Relaxed structures: F-43m AlAs(110) on Pm-3m KMgH3(110)

2 cells of AlAs(110) on 2 of KMgH3(110), with [1-12] along [1-11]; the film is strained by −0.8% and −0.8% in the plane and +0.6% along its normal. The learned potential PET-MAD placed the film on the substrate, for up to three pairs of terminations. DFT then relaxed up to 6 Å on each side of the interface, with the rest of the substrate held and the rest of the film rigid, and the same atoms of each slab alone.

The interface (18 Al, 18 As, 42 H, 14 K and 14 Mg atoms), relaxed in r2SCAN+rVV10:
106
Lattice="3.9735 5.6194 0 -3.9735 5.6194 0 0 0 50.4" pbc="T T F"
H -1.988 4.112 6.709
H 1.985 4.112 6.709
K -0.002 5.52 7.732
K -0.002 11.139 7.732
H -0.004 2.632 8.057
Mg -1.987 2.913 8.071
Mg 1.986 2.913 8.071
H -0.004 8.252 8.057
H -1.99 6.936 9.248
H 1.984 6.936 9.248
H -1.989 4.159 9.484
H 1.984 4.159 9.484
Mg -1.987 5.608 10.744
Mg 1.986 5.608 10.744
H -0.002 0.005 10.762
K -0.002 2.779 10.783
H -0.002 5.625 10.762
K -0.002 8.399 10.783
H -1.987 4.215 12.164
H 1.987 4.215 12.164
H -1.987 7.024 12.164
H 1.987 7.024 12.164
K 0 0 13.569
Mg -1.987 2.81 13.569
H 0 2.81 13.569
Mg 1.987 2.81 13.569
K 0 5.619 13.569
H 0 8.429 13.569
H -1.987 4.215 14.973
H 1.987 4.215 14.973
H -1.987 7.024 14.973
H 1.987 7.024 14.973
H 0 0 16.378
K 0 2.81 16.378
Mg -1.987 5.619 16.378
H 0 5.619 16.378
Mg 1.987 5.619 16.378
K 0 8.429 16.378
H -1.987 4.215 17.783
H 1.987 4.215 17.783
H -1.987 7.024 17.783
H 1.987 7.024 17.783
K 0 0 19.188
Mg -1.987 2.81 19.188
H 0 2.81 19.188
Mg 1.987 2.81 19.188
K 0 5.619 19.188
H 0 8.429 19.188
H -1.987 4.214 20.59
H 1.987 4.214 20.59
H -1.987 7.028 20.595
H 1.987 7.028 20.595
H 0 0.003 21.985
K -0.003 2.81 21.969
Mg -1.986 5.618 22.001
H 0 5.622 21.985
Mg 1.987 5.618 22.001
K -0.001 8.43 21.969
H -1.996 4.249 23.416
H 1.977 4.249 23.416
H -1.981 6.975 23.441
H 1.993 6.975 23.441
H -0.002 2.809 24.531
H -0.002 8.429 24.531
Mg 1.97 2.813 24.746
Mg 1.97 8.433 24.746
K -3.964 5.616 24.81
K 0.01 5.616 24.81
H -1.323 4.098 26.174
H 2.65 4.098 26.174
As 1.045 1.785 27.269
As 1.045 7.405 27.269
Al -0.969 3.198 27.556
Al -0.969 8.817 27.556
As -0.91 4.728 29.43
As 3.063 4.728 29.43
Al -2.895 6.137 29.354
Al 1.079 6.137 29.354
As 1.062 1.894 31.392
Al -0.924 3.311 31.424
As 1.062 7.513 31.392
Al -0.924 8.93 31.424
As -0.923 4.715 33.42
As 3.051 4.715 33.42
Al -2.909 6.132 33.42
Al 1.064 6.132 33.42
As 1.064 1.905 35.435
Al -0.923 3.322 35.435
As 1.064 7.525 35.435
Al -0.923 8.941 35.435
As -0.923 4.715 37.45
As 3.051 4.715 37.45
Al -2.909 6.132 37.45
Al 1.064 6.132 37.45
Al -0.921 3.305 39.441
Al -0.921 8.925 39.441
As 1.065 1.877 39.484
As 1.065 7.496 39.484
As -0.923 4.721 41.451
As 3.05 4.721 41.451
Al -2.909 6.146 41.573
Al 1.065 6.146 41.573
Al -0.926 2.887 43.024
Al -0.926 8.507 43.024
As 1.06 1.725 43.713
As 1.06 7.344 43.713

The strained slab of F-43m AlAs(110) alone (18 Al and 18 As atoms), relaxed in r2SCAN+rVV10:
36
Lattice="3.9735 5.6194 0 -3.9735 5.6194 0 0 0 30.24" pbc="T T F"
As 1.059 1.723 6.845
As 1.059 7.343 6.844
Al -0.927 2.888 7.532
Al -0.927 8.507 7.532
Al -2.91 6.147 8.984
Al 1.064 6.148 8.984
As -0.923 4.723 9.104
As 3.05 4.722 9.104
As 1.066 1.883 11.071
Al -0.92 3.31 11.113
As 1.065 7.502 11.071
Al -0.921 8.929 11.113
As -0.922 4.718 13.103
As 3.051 4.718 13.103
Al -2.909 6.135 13.103
Al 1.064 6.135 13.103
As 1.064 1.908 15.118
Al -0.922 3.325 15.118
As 1.064 7.528 15.118
Al -0.922 8.944 15.118
As -0.922 4.718 17.133
As 3.051 4.718 17.133
Al -2.909 6.135 17.134
Al 1.064 6.135 17.134
Al -0.921 3.308 19.124
Al -0.921 8.927 19.124
As 1.065 1.879 19.168
As 1.065 7.499 19.168
As -0.923 4.724 21.134
As 3.05 4.724 21.134
Al -2.909 6.149 21.256
Al 1.065 6.149 21.256
Al -0.926 2.89 22.707
Al -0.926 8.51 22.707
As 1.06 1.728 23.396
As 1.06 7.347 23.396
